Relaxed structures from a DFT study of one Mg atom on free-standing graphene with a divacancy whose 4 rim atoms are replaced by O

They can include metastable forms and reference structures, such as a clean host or a free molecule. Learned potentials proposed many of the starting structures, and made any amorphous part.

A slab (C66MgO4), relaxed in r2SCAN+rVV10:
71
Lattice="14.7285 0 0 -7.3642 12.7552 0 0 0 14" pbc="T T F"
C 6.773 1.773 6.948
C 3.101 2.525 6.948
C 5.544 2.484 6.94
C 8.009 2.471 6.938
C 10.481 2.451 6.949
C 0.634 3.949 6.943
C 3.083 3.925 6.919
C 5.541 3.902 6.911
C 8.004 3.882 6.916
C 10.463 3.872 6.933
C -0.607 4.64 6.947
C 1.856 4.634 6.919
C 4.316 4.616 6.901
C 6.769 4.595 6.9
C 9.228 4.583 6.915
C 11.677 4.606 6.935
C -3.066 6.025 6.927
C -0.623 6.045 6.934
C 1.838 6.047 6.909
C 4.299 6.021 6.886
C 6.755 6.005 6.885
C 9.215 6.002 6.905
C 3.062 6.735 6.894
C 5.524 6.709 6.879
C 7.985 6.711 6.893
C 10.427 6.73 6.916
C -1.854 6.753 6.932
C 0.606 6.75 6.922
C -4.315 8.149 6.925
C 3.045 8.139 6.903
C 5.505 8.122 6.885
C 7.968 8.116 6.903
C -1.867 8.173 6.937
C 0.593 8.161 6.929
C 4.279 8.83 6.899
C 6.728 8.807 6.899
C -3.102 8.884 6.94
C -0.643 8.874 6.942
C 1.821 8.854 6.925
C 9.178 8.852 6.927
C 4.26 10.231 6.929
C 6.687 10.199 6.928
C 1.817 10.272 6.946
C 5.487 10.892 6.942
C 9.213 0.339 6.962
C 11.641 0.32 6.976
C 4.287 0.381 6.976
C 6.749 0.359 6.961
O 1.85 0.461 7.027
C 11.747 1.721 6.968
O -0.528 1.833 7.022
C 4.319 1.796 6.96
C 9.242 1.757 6.951
C 1.875 1.864 6.97
C 12.907 2.513 6.974
C 0.675 2.557 6.968
C -1.816 3.904 6.955
C -5.546 10.243 6.953
C -3.12 10.304 6.956
C -0.647 10.285 6.955
O 7.89 10.923 6.977
C -4.386 11.035 6.966
C -1.881 10.999 6.963
C 0.588 10.983 6.958
C 3.042 10.959 6.952
O 5.512 12.295 7.008
C -4.28 12.436 6.986
C -1.851 12.417 6.968
C 0.613 12.396 6.962
C 3.075 12.375 6.967
Mg 14.727 -0.001 7.121

A slab (C66MgO4, net moment 1 μB), relaxed in r2SCAN+rVV10:
71
Lattice="14.7285 0 0 -7.3642 12.7552 0 0 0 14" pbc="T T F"
C 3.082 2.51 6.431
C 5.531 2.482 6.449
C 0.631 3.925 6.431
C 3.076 3.915 6.39
C 5.535 3.901 6.42
C 1.85 4.623 6.389
C 4.309 4.613 6.387
C 6.763 4.598 6.438
C -0.618 6.032 6.449
C 1.838 6.04 6.382
C 4.299 6.021 6.374
C 6.753 6.01 6.429
C 0.608 6.745 6.412
C 3.063 6.735 6.369
C 5.524 6.716 6.394
C 3.052 8.143 6.382
C 5.511 8.133 6.399
C 0.598 8.158 6.421
C 4.285 8.841 6.392
C 6.73 8.83 6.445
C 1.826 8.855 6.408
C 4.28 10.245 6.431
C 1.83 10.274 6.44
C 9.22 0.345 6.488
C 11.67 0.308 6.527
C 4.27 0.374 6.494
C 6.747 0.357 6.477
C 11.751 1.718 6.53
C 1.855 1.829 6.464
C 4.307 1.795 6.461
C 6.768 1.77 6.47
C 9.242 1.757 6.497
C 10.486 2.449 6.513
C 0.654 2.522 6.465
C 8.001 2.472 6.48
C 12.932 2.494 6.531
C -1.813 3.886 6.503
C 7.999 3.885 6.472
C 10.463 3.872 6.506
C -0.601 4.629 6.464
C 9.223 4.589 6.489
C 11.675 4.597 6.501
C -3.066 6.023 6.492
C 9.215 6.008 6.488
C -1.853 6.748 6.474
C 7.98 6.723 6.466
C 10.427 6.733 6.496
C 7.963 8.127 6.48
C -4.313 8.159 6.502
C -1.862 8.167 6.476
C -3.102 8.884 6.498
C -0.637 8.871 6.455
C 9.175 8.87 6.511
C 6.707 10.233 6.474
C -5.571 10.262 6.535
C -3.124 10.307 6.506
C -0.64 10.283 6.468
C 5.506 10.927 6.468
C -4.39 11.037 6.528
C -1.881 10.999 6.489
C 0.593 10.985 6.462
C 3.054 10.961 6.457
C -4.309 12.448 6.525
C -1.859 12.41 6.485
C 0.615 12.398 6.475
C 3.092 12.382 6.494
O 1.83 0.436 6.571
O -0.54 1.804 6.572
O 7.901 10.951 6.583
O 5.531 12.32 6.57
Mg -0.001 0.002 7.631

A slab (C66O4), relaxed in r2SCAN+rVV10:
70
Lattice="14.7285 0 0 -7.3642 12.7552 0 0 0 14" pbc="T T F"
C 11.682 0.298 7.01
O 1.855 0.406 7.005
C 4.271 0.367 7.005
C 6.746 0.354 7.007
C 9.219 0.35 7.01
C 11.745 1.722 7.016
O -0.578 1.811 7.008
C 1.838 1.785 6.999
C 4.293 1.793 6.998
C 6.76 1.772 7.006
C 9.237 1.761 7.015
C 0.625 2.485 7.001
C 3.063 2.495 6.994
C 5.522 2.483 6.999
C 7.993 2.474 7.012
C 10.483 2.45 7.019
C 12.947 2.488 7.014
C -1.82 3.883 7.015
C 0.627 3.901 6.996
C 3.069 3.908 6.986
C 5.527 3.901 6.994
C 7.988 3.891 7.012
C 10.457 3.874 7.022
C -0.596 4.616 7.004
C 1.847 4.613 6.986
C 4.302 4.608 6.985
C 6.757 4.602 7.002
C 9.218 4.595 7.02
C 11.67 4.596 7.021
C -3.068 6.02 7.02
C -0.613 6.025 7.001
C 1.838 6.031 6.981
C 4.295 6.023 6.981
C 6.749 6.017 6.999
C 9.209 6.014 7.019
C -1.847 6.742 7.011
C 0.613 6.739 6.989
C 3.066 6.732 6.978
C 5.523 6.725 6.988
C 7.974 6.73 7.011
C 10.43 6.735 7.022
C 3.06 8.147 6.98
C 5.514 8.143 6.99
C 7.958 8.139 7.01
C -4.308 8.16 7.02
C -1.856 8.16 7.009
C 0.605 8.154 6.99
C 4.293 8.848 6.986
C -3.095 8.881 7.015
C -0.627 8.865 7
C 1.834 8.854 6.985
C 6.735 8.854 7.001
C 9.181 8.872 7.017
C -5.585 10.267 7.014
C -3.122 10.305 7.012
C -0.632 10.282 7.002
C 1.839 10.272 6.993
C 4.298 10.261 6.993
C 6.737 10.271 7.004
O 7.94 10.944 7.01
C -4.384 11.034 7.012
C -1.875 10.994 7.008
C 0.601 10.984 7
C 3.068 10.963 6.996
C 5.524 10.971 7.001
O 5.506 12.349 7.007
C -1.857 12.405 7.007
C 0.616 12.401 7.006
C 3.091 12.388 7.006
C -4.321 12.458 7.008
